Relaxed structures from a DFT study of these cases:
- the reaction Hf(OCH3)2* + Cl* + CH3OH(g) → Hf(OCH3)3* + HCl(g) at a top Hf atom (originally bonded to 4 O and 3 Cl) on chlorinated monoclinic HfO2(-111), with 9.2 Cl per nm²
- the reaction Hf(OCH3)3* + Cl* → Hf vacancy + HfCl(OCH3)3(g) at a top Hf atom (originally bonded to 4 O and 3 Cl) on chlorinated monoclinic HfO2(-111), with 9.2 Cl per nm²
- the reaction Hf* + 4 Cl* → Hf vacancy + HfCl4(g) at a top Hf atom (originally bonded to 4 O and 3 Cl) on chlorinated monoclinic HfO2(-111), with 9.2 Cl per nm²
- the reaction Hf* + 4 Cl* + 3 CH3OH(g) → Hf vacancy + HfCl(OCH3)3(g) + 3 HCl(g) at a top Hf atom (originally bonded to 4 O and 3 Cl) on chlorinated monoclinic HfO2(-111), with 9.2 Cl per nm²
- a top Hf atom (originally bonded to 4 O and 3 Cl) carrying 2 OCH3 (the surface has 2 Cl fewer) on chlorinated monoclinic HfO2(-111), with 9.2 Cl per nm²
- a top Hf atom (originally bonded to 4 O and 3 Cl) carrying 3 OCH3 (the surface has 3 Cl fewer) on chlorinated monoclinic HfO2(-111), with 9.2 Cl per nm²

They can include metastable forms and reference structures, such as a clean host or a free molecule. Learned potentials proposed many of the starting structures, and made any amorphous part.

A slab (C3Cl21H9Hf36O63), relaxed in r2SCAN+rVV10 with the first 42 atoms held:
132
Lattice="11.8704 0 0 -4.9449 11.0328 0 0 0 30" pbc="T T F"
Cl 4.511 2.11 6
Cl -1.092 5.788 6.001
Cl 5.171 9.465 6
Cl -0.351 2.509 6.469
Cl 5.913 6.187 6.468
Cl 0.31 9.863 6.469
Cl 7.944 3.608 6.684
Cl 2.34 7.286 6.684
Cl -3.265 10.963 6.684
Cl 7.888 0.628 6.99
Cl 2.283 4.305 6.99
Cl -3.322 7.982 6.99
O 10.39 0.469 8.192
Hf 9.594 2.335 8.177
O 4.785 4.146 8.191
Hf 3.989 6.012 8.177
O -0.821 7.824 8.192
Hf -1.616 9.69 8.177
Hf 3.752 2.41 8.281
Hf -1.853 6.087 8.281
Hf 4.413 9.765 8.281
O 4.139 0.48 8.472
O -1.466 4.158 8.473
O 4.799 7.835 8.473
Hf 6.124 0.074 8.667
Hf 0.519 3.752 8.666
Hf 6.784 7.429 8.666
O 1.78 2.051 8.759
O 8.045 5.729 8.76
O 2.44 9.406 8.759
Hf 0.452 0.42 8.874
Hf 6.717 4.098 8.874
Hf 1.112 7.775 8.874
O 5.896 2.092 9.122
O 0.29 5.77 9.121
O 6.556 9.447 9.121
O -0.585 2.196 9.509
O 5.681 5.873 9.509
O 0.076 9.551 9.509
O 8.383 2.891 9.671
O 2.777 6.569 9.671
O -2.828 10.246 9.671
O 3.757 2.919 10.393
O -1.839 6.592 10.396
O 4.423 10.288 10.392
O 6.621 0.197 10.749
O 7.294 7.547 10.74
O 1.021 3.87 10.751
O 0.226 0.287 10.991
O 6.496 3.959 10.987
O 0.885 7.645 10.983
Hf 5.436 2.032 11.275
Hf -0.152 5.708 11.289
Hf 6.097 9.372 11.28
O 4.848 7.764 11.401
O 4.186 0.407 11.455
O -1.412 4.084 11.454
Hf -0.273 2.313 11.624
Hf 5.992 5.992 11.614
Hf 0.377 9.67 11.622
Hf 8.529 3.48 11.679
Hf 2.922 7.158 11.661
Hf -2.689 10.83 11.675
O 4.069 5.367 11.797
O -1.546 9.043 11.838
O 9.676 1.682 11.852
Hf 8.422 0.057 11.977
Hf 2.817 3.759 11.986
Hf -2.79 7.407 11.981
O 1.755 1.824 12.3
O 8.024 5.487 12.299
O 2.399 9.189 12.284
O 7.233 1.907 12.531
O 1.652 5.601 12.52
O -3.987 9.263 12.516
O 4.499 2.834 12.886
O -1.095 6.521 12.892
O 5.128 10.131 12.906
O -0.124 2.917 13.641
O 6.16 6.638 13.571
O 3.289 7.316 13.72
O 0.518 10.259 13.656
O 8.841 3.582 13.768
O -2.384 10.932 13.763
O -3.221 7.354 14.131
O 2.38 3.693 14.155
O 3.042 11.024 14.152
Hf 1.543 1.685 14.411
Hf 7.776 5.395 14.44
Hf 2.221 9.031 14.403
O 0.187 0.093 14.498
O 0.896 7.421 14.522
Hf 7.745 2.019 14.575
O 6.488 3.735 14.576
Hf 2.218 5.732 14.619
Hf -3.553 9.362 14.577
O 4.216 5.289 14.666
O 9.721 1.606 14.855
Hf 4.501 3.362 14.94
O -1.534 8.965 14.857
Hf -1.097 7.041 14.959
Hf 5.154 10.674 14.977
Hf -1.355 3.444 15.128
O -2.151 5.31 15.129
Hf 4.962 7.152 15.127
Hf -0.726 10.777 15.133
O 3.443 1.618 15.16
O 4.043 8.984 15.311
O 6.547 8.848 15.653
O 6.574 6.094 16.071
Cl 5.976 1.453 16.267
Cl 0.408 5.201 16.271
O 3.155 6.732 16.287
Cl 0.341 2.22 16.609
Cl 0.968 9.498 16.616
Cl 8.605 3.262 16.838
Cl -2.726 10.569 16.809
C 6.62 8.677 17.104
Cl 3.741 3.779 17.241
Cl 9.549 0.014 17.34
Cl -1.865 7.303 17.307
H 7.443 8.012 17.346
C 6.582 5.639 17.441
H 6.371 4.574 17.481
H 5.665 8.274 17.464
C 2.874 7.102 17.637
H 6.748 9.643 17.58
H 1.8 7.079 17.82
H 3.237 8.117 17.827
H 7.557 5.846 17.882
H 5.803 6.156 18.004
H 3.359 6.389 18.307

A slab (C3Cl21H9Hf36O63), relaxed in r2SCAN+rVV10 with the first 42 atoms held:
132
Lattice="11.8704 0 0 -4.9449 11.0328 0 0 0 30" pbc="T T F"
Cl 4.511 2.11 6
Cl -1.092 5.788 6.001
Cl 5.171 9.465 6
Cl -0.351 2.509 6.469
Cl 5.913 6.187 6.468
Cl 0.31 9.863 6.469
Cl 7.944 3.608 6.684
Cl 2.34 7.286 6.684
Cl -3.265 10.963 6.684
Cl 7.888 0.628 6.99
Cl 2.283 4.305 6.99
Cl -3.322 7.982 6.99
O 10.39 0.469 8.192
Hf 9.594 2.335 8.177
O 4.785 4.146 8.191
Hf 3.989 6.012 8.177
O -0.821 7.824 8.192
Hf -1.616 9.69 8.177
Hf 3.752 2.41 8.281
Hf -1.853 6.087 8.281
Hf 4.413 9.765 8.281
O 4.139 0.48 8.472
O -1.466 4.158 8.473
O 4.799 7.835 8.473
Hf 6.124 0.074 8.667
Hf 0.519 3.752 8.666
Hf 6.784 7.429 8.666
O 1.78 2.051 8.759
O 8.045 5.729 8.76
O 2.44 9.406 8.759
Hf 0.452 0.42 8.874
Hf 6.717 4.098 8.874
Hf 1.112 7.775 8.874
O 5.896 2.092 9.122
O 0.29 5.77 9.121
O 6.556 9.447 9.121
O -0.585 2.196 9.509
O 5.681 5.873 9.509
O 0.076 9.551 9.509
O 8.383 2.891 9.671
O 2.777 6.569 9.671
O -2.828 10.246 9.671
O 3.755 2.94 10.401
O -1.827 6.589 10.386
O 4.414 10.274 10.35
O 6.597 0.193 10.734
O 7.299 7.539 10.73
O 1.023 3.884 10.77
O 0.225 0.289 10.987
O 6.486 3.956 10.991
O 0.88 7.644 10.976
Hf 6.139 9.346 11.205
Hf 5.417 2.046 11.286
Hf -0.146 5.711 11.285
O -1.411 4.068 11.444
O 4.87 7.766 11.414
O 4.184 0.404 11.473
Hf -0.281 2.314 11.633
Hf 0.359 9.654 11.634
Hf 8.529 3.473 11.669
Hf 5.993 5.989 11.677
Hf 2.94 7.202 11.68
Hf -2.693 10.833 11.686
O -1.552 9.035 11.849
Hf 8.358 0.052 11.896
O 9.67 1.654 11.859
O 4.061 5.394 11.879
Hf 2.824 3.775 11.999
Hf -2.789 7.391 11.975
O 1.758 1.843 12.303
O 8.05 5.465 12.263
O 2.36 9.188 12.291
O 7.223 1.9 12.502
O 1.683 5.668 12.521
O -3.994 9.263 12.472
O 5.089 10.114 12.775
O 4.502 2.839 12.91
O -1.119 6.467 12.879
O 6.11 6.45 13.642
O -0.145 2.906 13.661
O 0.482 10.228 13.703
O 8.858 3.519 13.775
O -2.402 10.94 13.77
O 3.393 7.505 13.854
O -3.227 7.326 14.094
O 3.05 10.98 14.05
O 2.437 3.746 14.156
O 0.189 0.159 14.38
Hf 1.55 1.718 14.406
Hf 7.738 5.368 14.41
O 0.822 7.457 14.421
Hf 7.746 1.969 14.539
Hf 2.115 9.029 14.499
O 6.489 3.684 14.607
Hf 2.265 5.828 14.581
Hf -3.659 9.333 14.563
Hf 5.211 10.588 14.645
Hf -1.147 7.012 14.945
O -1.604 8.934 14.871
O 9.717 1.493 14.955
Hf 4.494 3.39 15.012
O 4.206 5.358 14.985
O 6.3 8.84 15.093
Hf -0.818 10.75 15.148
Hf -1.391 3.397 15.159
O -2.201 5.265 15.215
O 3.396 1.633 15.255
Hf 5.039 7.198 15.529
O 3.874 9.347 15.793
Cl 0.442 5.066 16.084
O 6.813 6.14 16.091
Cl 5.977 1.36 16.186
O 2.781 7.06 16.225
Cl 0.294 2.131 16.641
Cl 0.827 9.485 16.669
H 8.28 0.049 16.833
Cl -2.932 10.432 16.794
Cl 8.616 3.002 16.916
C 3.909 10.166 16.987
H 4.954 10.409 17.238
H 8.363 5.442 17.269
Cl 4.106 3.706 17.406
C 7.394 5.902 17.402
Cl -1.502 7.284 17.356
C 2.308 6.92 17.58
H 1.222 6.954 17.594
H 3.507 9.622 17.834
H 7.526 6.849 17.911
Cl 5.199 7.652 17.903
H 6.73 5.25 17.968
H 2.667 5.98 17.999
H 2.69 7.736 18.186

A slab (C3Cl21H9Hf36O63), relaxed in r2SCAN+rVV10 with the first 42 atoms held:
132
Lattice="11.8704 0 0 -4.9449 11.0328 0 0 0 30" pbc="T T F"
Cl 4.511 2.11 6
Cl -1.092 5.788 6.001
Cl 5.171 9.465 6
Cl -0.351 2.509 6.469
Cl 5.913 6.187 6.468
Cl 0.31 9.863 6.469
Cl 7.944 3.608 6.684
Cl 2.34 7.286 6.684
Cl -3.265 10.963 6.684
Cl 7.888 0.628 6.99
Cl 2.283 4.305 6.99
Cl -3.322 7.982 6.99
O 10.39 0.469 8.192
Hf 9.594 2.335 8.177
O 4.785 4.146 8.191
Hf 3.989 6.012 8.177
O -0.821 7.824 8.192
Hf -1.616 9.69 8.177
Hf 3.752 2.41 8.281
Hf -1.853 6.087 8.281
Hf 4.413 9.765 8.281
O 4.139 0.48 8.472
O -1.466 4.158 8.473
O 4.799 7.835 8.473
Hf 6.124 0.074 8.667
Hf 0.519 3.752 8.666
Hf 6.784 7.429 8.666
O 1.78 2.051 8.759
O 8.045 5.729 8.76
O 2.44 9.406 8.759
Hf 0.452 0.42 8.874
Hf 6.717 4.098 8.874
Hf 1.112 7.775 8.874
O 5.896 2.092 9.122
O 0.29 5.77 9.121
O 6.556 9.447 9.121
O -0.585 2.196 9.509
O 5.681 5.873 9.509
O 0.076 9.551 9.509
O 8.383 2.891 9.671
O 2.777 6.569 9.671
O -2.828 10.246 9.671
O 3.757 2.919 10.393
O -1.839 6.592 10.395
O 4.424 10.289 10.392
O 6.621 0.197 10.748
O 7.294 7.547 10.739
O 1.021 3.87 10.751
O 0.226 0.287 10.99
O 6.496 3.959 10.987
O 0.885 7.646 10.983
Hf 5.435 2.032 11.276
Hf -0.152 5.709 11.289
Hf 6.097 9.372 11.28
O 4.848 7.764 11.402
O 4.186 0.407 11.455
O -1.412 4.085 11.455
Hf -0.273 2.313 11.624
Hf 5.992 5.991 11.614
Hf 0.377 9.671 11.623
Hf 8.529 3.48 11.679
Hf 2.922 7.158 11.661
Hf -2.69 10.83 11.676
O 4.069 5.367 11.798
O -1.546 9.043 11.838
O 9.676 1.682 11.853
Hf 8.421 0.057 11.977
Hf 2.817 3.759 11.986
Hf -2.79 7.408 11.981
O 1.755 1.824 12.3
O 8.024 5.487 12.298
O 2.399 9.189 12.285
O 7.233 1.907 12.53
O 1.652 5.601 12.52
O -3.987 9.263 12.516
O 4.498 2.834 12.886
O -1.093 6.524 12.891
O 5.128 10.132 12.906
O -0.125 2.916 13.641
O 6.16 6.638 13.57
O 3.289 7.316 13.72
O 0.518 10.259 13.656
O 8.84 3.581 13.768
O -2.384 10.932 13.763
O -3.221 7.353 14.13
O 2.38 3.693 14.155
O 3.042 11.024 14.152
Hf 1.543 1.684 14.411
Hf 7.778 5.395 14.44
Hf 2.221 9.03 14.402
O 0.187 0.092 14.498
O 0.897 7.42 14.523
Hf 7.744 2.019 14.575
O 6.487 3.735 14.577
Hf 2.219 5.732 14.621
Hf -3.553 9.361 14.578
O 4.217 5.289 14.666
O 9.721 1.607 14.855
Hf 4.501 3.362 14.94
O -1.534 8.964 14.857
Hf -1.095 7.04 14.959
Hf 5.154 10.675 14.977
Hf -1.354 3.443 15.128
O -2.148 5.309 15.126
Hf 4.963 7.153 15.127
Hf -0.726 10.777 15.133
O 3.443 1.617 15.161
O 4.042 8.985 15.312
O 6.547 8.846 15.653
O 6.575 6.094 16.07
Cl 5.976 1.452 16.268
Cl 0.408 5.202 16.273
O 3.159 6.73 16.288
Cl 0.341 2.221 16.609
Cl 0.967 9.496 16.616
Cl 8.604 3.266 16.838
Cl -2.727 10.568 16.809
C 6.618 8.676 17.104
Cl 3.738 3.779 17.24
Cl 9.549 0.014 17.34
Cl -1.87 7.298 17.305
H 7.441 8.01 17.348
C 6.576 5.637 17.439
H 6.375 4.571 17.477
H 5.662 8.273 17.463
C 2.879 7.107 17.636
H 6.744 9.642 17.579
H 1.807 7.069 17.826
H 3.228 8.128 17.818
H 7.546 5.851 17.888
H 5.788 6.146 17.997
H 3.378 6.406 18.309

A slab (C3Cl21H9Hf36O63), relaxed in r2SCAN+rVV10 with the first 42 atoms held:
132
Lattice="11.8704 0 0 -4.9449 11.0328 0 0 0 30" pbc="T T F"
Cl 4.511 2.11 6
Cl -1.092 5.788 6.001
Cl 5.171 9.465 6
Cl -0.351 2.509 6.469
Cl 5.913 6.187 6.468
Cl 0.31 9.863 6.469
Cl 7.944 3.608 6.684
Cl 2.34 7.286 6.684
Cl -3.265 10.963 6.684
Cl 7.888 0.628 6.99
Cl 2.283 4.305 6.99
Cl -3.322 7.982 6.99
O 10.39 0.469 8.192
Hf 9.594 2.335 8.177
O 4.785 4.146 8.191
Hf 3.989 6.012 8.177
O -0.821 7.824 8.192
Hf -1.616 9.69 8.177
Hf 3.752 2.41 8.281
Hf -1.853 6.087 8.281
Hf 4.413 9.765 8.281
O 4.139 0.48 8.472
O -1.466 4.158 8.473
O 4.799 7.835 8.473
Hf 6.124 0.074 8.667
Hf 0.519 3.752 8.666
Hf 6.784 7.429 8.666
O 1.78 2.051 8.759
O 8.045 5.729 8.76
O 2.44 9.406 8.759
Hf 0.452 0.42 8.874
Hf 6.717 4.098 8.874
Hf 1.112 7.775 8.874
O 5.896 2.092 9.122
O 0.29 5.77 9.121
O 6.556 9.447 9.121
O -0.585 2.196 9.509
O 5.681 5.873 9.509
O 0.076 9.551 9.509
O 8.383 2.891 9.671
O 2.777 6.569 9.671
O -2.828 10.246 9.671
O 4.406 10.277 10.336
O 3.748 2.92 10.39
O -1.834 6.588 10.402
O 6.582 0.199 10.729
O 7.297 7.512 10.728
O 1.024 3.882 10.778
O 0.226 0.29 10.986
O 6.501 3.954 10.986
O 0.885 7.646 10.978
Hf 6.138 9.348 11.216
Hf 5.412 2.035 11.269
Hf -0.158 5.729 11.303
O 4.182 0.399 11.527
O -1.402 4.078 11.464
O 4.879 7.771 11.463
Hf -0.273 2.311 11.628
Hf 6.013 5.96 11.625
Hf 0.357 9.659 11.649
Hf 8.541 3.471 11.677
Hf 2.938 7.19 11.664
Hf -2.704 10.804 11.723
O 9.667 1.676 11.847
O 4.062 5.393 11.783
Hf 8.363 0.068 11.875
O -1.549 9.032 11.871
Hf 2.825 3.786 11.988
Hf -2.788 7.393 12.004
O 1.759 1.817 12.305
O 8.081 5.446 12.311
O 2.371 9.201 12.269
O -3.994 9.246 12.45
O 7.222 1.893 12.511
O 1.691 5.668 12.535
O 5.104 10.234 12.735
O 4.503 2.869 12.864
O -1.078 6.547 12.9
O 6.147 6.359 13.592
O -0.187 2.85 13.68
O 0.466 10.13 13.75
O 8.899 3.486 13.796
O 3.34 7.486 13.828
O -2.453 10.868 13.868
O 2.353 3.71 14.136
O -3.222 7.319 14.132
O 3.08 10.975 14.058
O 0.16 0.151 14.447
Hf 1.554 1.703 14.391
Hf 7.801 5.329 14.465
O 0.859 7.413 14.537
Hf 2.102 9.066 14.465
Hf 7.757 1.97 14.553
O 6.507 3.681 14.557
O 4.182 5.284 14.641
Hf 2.212 5.765 14.616
O 6.134 8.729 14.611
Hf -3.74 9.301 14.633
Hf 5.191 10.577 14.649
Hf 4.524 3.367 14.926
Hf -1.146 7.069 15.027
O 3.449 1.64 15.12
O -2.09 5.277 15.116
Hf 5.016 7.128 15.143
O 9.663 1.486 15.183
Hf -1.358 3.373 15.207
O -1.732 8.976 15.184
Hf -0.822 10.755 15.312
O 3.941 9.238 15.804
O 6.637 6.185 16.074
Cl 6.068 1.338 16.216
Cl 0.487 5.06 16.234
O 3.15 6.754 16.314
Cl 0.403 2.088 16.653
Cl 1.011 9.38 16.667
Cl 8.486 3.414 16.85
Cl 7.528 9.423 17.008
C 3.989 9.784 17.154
H 3.535 10.778 17.171
Cl 4.157 3.772 17.29
Cl -1.547 7.123 17.439
C 6.769 6.168 17.516
H 5.034 9.838 17.475
Cl -1.583 11.019 17.56
C 2.833 6.709 17.712
H 7.795 6.417 17.783
H 3.431 9.145 17.83
H 6.482 5.188 17.889
H 6.111 6.931 17.944
H 1.983 7.357 17.927
H 2.597 5.691 18.013
H 3.697 7.031 18.299

A slab (C3Cl21H9Hf36O63), relaxed in r2SCAN+rVV10 with the first 42 atoms held:
132
Lattice="11.8704 0 0 -4.9449 11.0328 0 0 0 30" pbc="T T F"
Cl 4.511 2.11 6
Cl -1.092 5.788 6.001
Cl 5.171 9.465 6
Cl -0.351 2.509 6.469
Cl 5.913 6.187 6.468
Cl 0.31 9.863 6.469
Cl 7.944 3.608 6.684
Cl 2.34 7.286 6.684
Cl -3.265 10.963 6.684
Cl 7.888 0.628 6.99
Cl 2.283 4.305 6.99
Cl -3.322 7.982 6.99
O 10.39 0.469 8.192
Hf 9.594 2.335 8.177
O 4.785 4.146 8.191
Hf 3.989 6.012 8.177
O -0.821 7.824 8.192
Hf -1.616 9.69 8.177
Hf 3.752 2.41 8.281
Hf -1.853 6.087 8.281
Hf 4.413 9.765 8.281
O 4.139 0.48 8.472
O -1.466 4.158 8.473
O 4.799 7.835 8.473
Hf 6.124 0.074 8.667
Hf 0.519 3.752 8.666
Hf 6.784 7.429 8.666
O 1.78 2.051 8.759
O 8.045 5.729 8.76
O 2.44 9.406 8.759
Hf 0.452 0.42 8.874
Hf 6.717 4.098 8.874
Hf 1.112 7.775 8.874
O 5.896 2.092 9.122
O 0.29 5.77 9.121
O 6.556 9.447 9.121
O -0.585 2.196 9.509
O 5.681 5.873 9.509
O 0.076 9.551 9.509
O 8.383 2.891 9.671
O 2.777 6.569 9.671
O -2.828 10.246 9.671
O 3.77 2.911 10.345
O -1.886 6.576 10.42
O 4.448 10.282 10.387
O 6.624 0.193 10.735
O 0.982 3.851 10.725
O 7.288 7.54 10.761
O 0.233 0.274 10.998
O 6.5 3.986 10.959
O 0.88 7.648 10.991
Hf 5.473 2.004 11.228
Hf -0.194 5.703 11.26
Hf 6.115 9.379 11.279
O 4.863 7.761 11.439
O 4.216 0.404 11.505
O -1.411 4.089 11.565
Hf 5.971 5.97 11.567
Hf -0.275 2.292 11.652
Hf 8.509 3.483 11.731
Hf 2.915 7.196 11.705
Hf 0.397 9.645 11.651
Hf -2.674 10.808 11.689
O 4.056 5.375 11.823
O -1.557 9.029 11.812
Hf 8.39 0.101 11.942
O 9.665 1.702 11.859
Hf 2.786 3.768 11.886
Hf -2.807 7.43 12.038
O 1.793 1.813 12.273
O 2.47 9.209 12.258
O 7.926 5.5 12.414
O 1.581 5.571 12.429
O 7.234 1.99 12.46
O -3.963 9.259 12.573
O 4.524 2.909 12.762
O -1.083 6.581 12.91
O 5.17 10.192 12.888
O -0.19 2.629 13.681
O 3.018 7.223 13.747
O 0.475 9.96 13.653
O -2.303 10.931 13.801
O 8.017 0.073 14.012
O 8.854 3.584 13.955
O 2.537 3.723 13.991
Cl 5.734 6.667 14.049
O -3.225 7.328 14.205
Hf 1.526 1.645 14.399
Hf 1.897 5.67 14.497
Hf 2.26 9.019 14.462
O 0.251 0.065 14.606
Hf 7.798 5.354 14.592
O 5.638 1.389 14.702
Hf 7.599 1.976 14.719
Hf 4.528 3.137 14.712
O 6.439 3.854 14.685
Hf -3.433 9.363 14.717
Hf 5.101 10.656 14.845
O 0.067 5.036 14.886
Hf -1.015 6.932 14.963
O 0.953 7.45 15.071
O -1.463 8.894 15.084
Hf -0.636 10.887 15.134
O 9.64 1.552 15.341
Hf -1.283 3.477 15.259
O 3.332 1.708 15.41
O 3.868 9.271 15.52
O -2.283 5.351 15.578
Cl 6.549 8.876 16.23
Cl 3.531 5.068 16.305
Cl 0.746 2.597 16.568
O 7.482 5.551 16.722
Cl 1.134 10.063 16.66
Cl -2.575 10.588 16.897
Cl 7.178 2.224 17.11
O -0.903 6.621 17.142
O 9.996 3.619 17.298
H 5.724 6.39 17.427
H 5.825 4.591 17.48
C 6.36 5.527 17.616
H 10.211 1.595 17.692
H 0.932 7.351 17.738
Hf 9.289 5.626 17.752
C -0.092 7.319 18.107
C 10.134 2.532 18.239
H -0.476 8.329 18.24
Cl -3.312 7.735 18.611
H 6.711 5.576 18.652
H -0.845 2.685 18.844
H 9.261 2.499 18.88
H -0.127 6.79 19.061
Cl 9.485 4.903 20.009

A slab (C3Cl21H9Hf36O63), relaxed in r2SCAN+rVV10 with the first 42 atoms held:
132
Lattice="11.8704 0 0 -4.9449 11.0328 0 0 0 30" pbc="T T F"
Cl 4.511 2.11 6
Cl -1.092 5.788 6.001
Cl 5.171 9.465 6
Cl -0.351 2.509 6.469
Cl 5.913 6.187 6.468
Cl 0.31 9.863 6.469
Cl 7.944 3.608 6.684
Cl 2.34 7.286 6.684
Cl -3.265 10.963 6.684
Cl 7.888 0.628 6.99
Cl 2.283 4.305 6.99
Cl -3.322 7.982 6.99
O 10.39 0.469 8.192
Hf 9.594 2.335 8.177
O 4.785 4.146 8.191
Hf 3.989 6.012 8.177
O -0.821 7.824 8.192
Hf -1.616 9.69 8.177
Hf 3.752 2.41 8.281
Hf -1.853 6.087 8.281
Hf 4.413 9.765 8.281
O 4.139 0.48 8.472
O -1.466 4.158 8.473
O 4.799 7.835 8.473
Hf 6.124 0.074 8.667
Hf 0.519 3.752 8.666
Hf 6.784 7.429 8.666
O 1.78 2.051 8.759
O 8.045 5.729 8.76
O 2.44 9.406 8.759
Hf 0.452 0.42 8.874
Hf 6.717 4.098 8.874
Hf 1.112 7.775 8.874
O 5.896 2.092 9.122
O 0.29 5.77 9.121
O 6.556 9.447 9.121
O -0.585 2.196 9.509
O 5.681 5.873 9.509
O 0.076 9.551 9.509
O 8.383 2.891 9.671
O 2.777 6.569 9.671
O -2.828 10.246 9.671
O 3.766 2.921 10.349
O -1.881 6.58 10.422
O 4.452 10.284 10.382
O 6.621 0.193 10.733
O 0.987 3.858 10.725
O 7.289 7.541 10.762
O 0.236 0.273 10.998
O 6.501 3.99 10.962
O 0.879 7.641 10.995
Hf 5.464 2.01 11.233
Hf -0.19 5.703 11.27
Hf 6.113 9.373 11.276
O 4.852 7.762 11.415
O 4.213 0.407 11.499
O -1.409 4.085 11.548
Hf -0.272 2.291 11.642
Hf 5.973 5.973 11.569
Hf 0.402 9.644 11.644
Hf 8.514 3.484 11.724
Hf 2.913 7.191 11.713
Hf -2.672 10.812 11.686
O 4.054 5.38 11.837
O -1.553 9.032 11.811
Hf 8.39 0.098 11.935
O 9.672 1.699 11.861
Hf 2.784 3.774 11.901
Hf -2.796 7.427 12.037
O 2.475 9.202 12.249
O 1.79 1.824 12.272
O 7.24 1.987 12.445
O 7.945 5.505 12.407
O 1.566 5.563 12.467
O -3.957 9.255 12.577
O 4.507 2.914 12.768
O -1.094 6.558 12.927
O 5.167 10.18 12.881
O 0.491 9.972 13.636
O -0.176 2.664 13.673
O 3.002 7.223 13.76
O -2.309 10.962 13.793
O 8.875 3.576 13.93
O 8.01 0.064 13.999
O 2.533 3.729 14.025
Cl 5.784 6.74 14.001
O -3.201 7.32 14.228
Hf 1.538 1.663 14.401
Hf 1.896 5.677 14.541
Hf 2.253 9.018 14.463
O 0.25 0.083 14.575
O 5.629 1.389 14.633
O 6.456 3.87 14.585
Hf 7.827 5.36 14.574
Hf 7.585 1.975 14.683
Hf 4.542 3.152 14.727
Hf -3.439 9.377 14.698
Hf 5.099 10.646 14.835
O 0.069 5.06 15.014
Hf -1.058 6.947 14.998
O -1.459 8.937 14.999
O 0.927 7.461 15.1
Hf -0.631 10.899 15.103
Hf -1.295 3.438 15.228
O 9.617 1.53 15.322
O 3.339 1.716 15.426
O 3.866 9.268 15.515
O -2.279 5.282 15.636
Cl 3.684 5.132 16.273
Cl 6.561 8.944 16.271
Cl 0.687 2.541 16.597
Cl 1.139 10.086 16.644
Cl -2.59 10.581 16.893
Cl 7.008 2.272 17.044
Cl 7.175 5.804 16.983
O -1.453 7.111 17.119
O 9.814 3.41 17.23
H 9.742 1.428 17.799
Hf -2.203 5.356 17.899
H -1.002 8.959 17.924
H 0.25 7.706 18.149
C -0.82 7.913 18.136
C 9.914 2.404 18.251
H -0.969 2.443 18.707
O -0.503 5.081 18.683
H 9.145 2.581 19.003
H 1.406 5.68 19.145
H -1.248 7.673 19.113
H 1.08 3.949 19.333
C 0.654 4.948 19.456
Cl 8.557 5.577 19.983
H 0.42 5.109 20.513
